Relaxed structures from a DFT study of Al vacancy in Zr4Al3 (P6/mmm)

They can include metastable forms and reference structures, such as a clean host or a free molecule. Learned potentials proposed many of the starting structures, and made any amorphous part.

A periodic cell (Al47Zr64), relaxed in r2SCAN:
111
Lattice="5.443 -9.4276 0 -5.443 -9.4276 0 0 0 -21.5278" pbc="T T T"
Al 0.001 -14.141 -21.523
Al -1.36 -11.785 -21.523
Al 1.362 -11.785 -21.521
Al 2.723 -9.428 -21.523
Al -1.36 -7.071 -21.519
Al 4.083 -7.071 -21.521
Al -1.36 -2.357 -21.523
Al 1.362 -2.357 -21.521
Zr 2.72 -14.138 -20.116
Zr -5.431 -9.421 -20.123
Zr 0.003 -9.432 -20.116
Zr 2.711 -4.721 -20.123
Zr 0.01 -15.715 -18.829
Zr 0.003 -12.569 -18.831
Zr -2.717 -10.99 -18.829
Zr 2.72 -11.001 -18.831
Zr -2.737 -7.866 -18.844
Zr 2.712 -7.855 -18.829
Zr 0.016 -6.276 -18.844
Zr -0.003 -3.152 -18.829
Zr 2.695 -14.095 -17.539
Zr 0.027 -9.475 -17.539
Zr -5.424 -9.417 -17.539
Zr 2.703 -4.725 -17.539
Al -0.017 -14.146 -16.146
Al -1.372 -11.798 -16.146
Al 1.361 -11.785 -16.146
Al -2.682 -9.396 -16.146
Al 2.739 -9.424 -16.146
Al -4.035 -7.053 -16.146
Al 1.314 -7.089 -16.146
Al 4.083 -7.071 -16.146
Al -0.039 -4.746 -16.146
Al 1.361 -2.357 -16.146
Al -1.348 -2.344 -16.146
Zr 2.695 -14.095 -14.753
Zr 0.027 -9.475 -14.753
Zr -5.424 -9.417 -14.753
Zr 2.703 -4.725 -14.753
Zr 0.01 -15.714 -13.463
Zr 0.003 -12.569 -13.461
Zr -2.717 -10.99 -13.463
Zr 2.72 -11 -13.46
Zr 2.712 -7.855 -13.463
Zr -0.003 -3.152 -13.463
Zr -2.737 -7.866 -13.448
Zr 0.016 -6.276 -13.448
Zr 2.72 -14.137 -12.176
Zr -5.431 -9.421 -12.169
Zr 0.003 -9.432 -12.176
Zr 2.711 -4.721 -12.169
Al 0 -14.141 -10.769
Al -1.36 -11.785 -10.769
Al 1.362 -11.785 -10.771
Al -2.719 -9.427 -10.765
Al 2.723 -9.428 -10.769
Al -4.08 -7.07 -10.765
Al -1.36 -7.071 -10.773
Al 1.36 -7.072 -10.765
Al 4.083 -7.071 -10.771
Al -0.001 -4.715 -10.765
Al -1.36 -2.357 -10.769
Al 1.362 -2.357 -10.771
Zr -2.719 -14.141 -9.365
Zr 0.001 -9.428 -9.368
Zr -2.721 -4.713 -9.368
Zr -0.001 -0.001 -9.365
Zr 0.002 -15.713 -8.076
Zr 0.001 -12.57 -8.076
Zr -2.72 -10.998 -8.076
Zr 2.723 -10.999 -8.076
Zr -2.72 -7.856 -8.075
Zr 2.722 -7.856 -8.076
Zr 0.001 -6.285 -8.075
Zr 0.001 -3.143 -8.076
Zr -2.72 -14.141 -6.784
Zr 0.001 -9.427 -6.785
Zr -2.72 -4.715 -6.785
Zr 0.001 0 -6.784
Al -1.36 -16.498 -5.382
Al 0.001 -14.142 -5.382
Al -4.081 -11.785 -5.382
Al -1.36 -11.784 -5.382
Al 1.362 -11.785 -5.382
Al -2.72 -9.428 -5.382
Al 2.723 -9.428 -5.382
Al -4.081 -7.071 -5.382
Al -1.36 -7.071 -5.382
Al 1.362 -7.071 -5.382
Al 0.001 -4.714 -5.382
Al -1.359 -2.357 -5.382
Zr -2.72 -14.141 -3.98
Zr 0.001 -9.427 -3.98
Zr -2.72 -4.715 -3.98
Zr 0.001 0 -3.98
Zr 0.002 -15.713 -2.688
Zr 0.001 -12.57 -2.689
Zr -2.72 -10.998 -2.688
Zr 2.723 -10.999 -2.689
Zr -2.72 -7.856 -2.69
Zr 2.722 -7.856 -2.688
Zr 0.001 -6.285 -2.69
Zr 0.001 -3.143 -2.688
Zr -2.719 -14.141 -1.399
Zr 0.001 -9.428 -1.396
Zr -2.721 -4.713 -1.396
Zr -0.001 -0.001 -1.399
Al -2.719 -9.427 0.001
Al -4.08 -7.07 0.001
Al 1.36 -7.072 0.001
Al -0.001 -4.715 0.001
